Relaxed point defects in AuPd7 (Fm-3m)

Each is one defect in a periodic cell, named by the atoms that it adds and removes. Nearby atoms may have rearranged, and its site needn't be the most stable one. Unless it was free, the lattice is the bulk crystal's, which may come from another functional.

One interstitial B atom (Au2BPd14, net moment 3.3 μB), relaxed in r2SCAN with the lattice free:
17
Lattice="-4.0029 0 4.0029 0 0 8.0057 -8.0057 7.9031 8.0057" pbc="T T T"
Au -3.968 0.005 3.969
B -5.97 2.003 5.97
Pd -3.915 2.003 5.97
Pd -5.97 4.063 5.97
Pd -5.97 2.003 8.025
Pd -7.971 4.029 7.972
Pd -4.022 2.003 9.973
Pd -5.97 4.011 9.973
Pd -7.952 5.955 9.973
Pd -9.973 7.846 9.973
Pd -5.97 2.003 11.921
Au -7.971 4.002 11.974
Pd -9.973 5.955 11.994
Pd -7.99 5.955 13.976
Pd -9.973 7.898 13.976
Pd -9.973 5.955 15.958
Pd -11.974 7.88 15.977
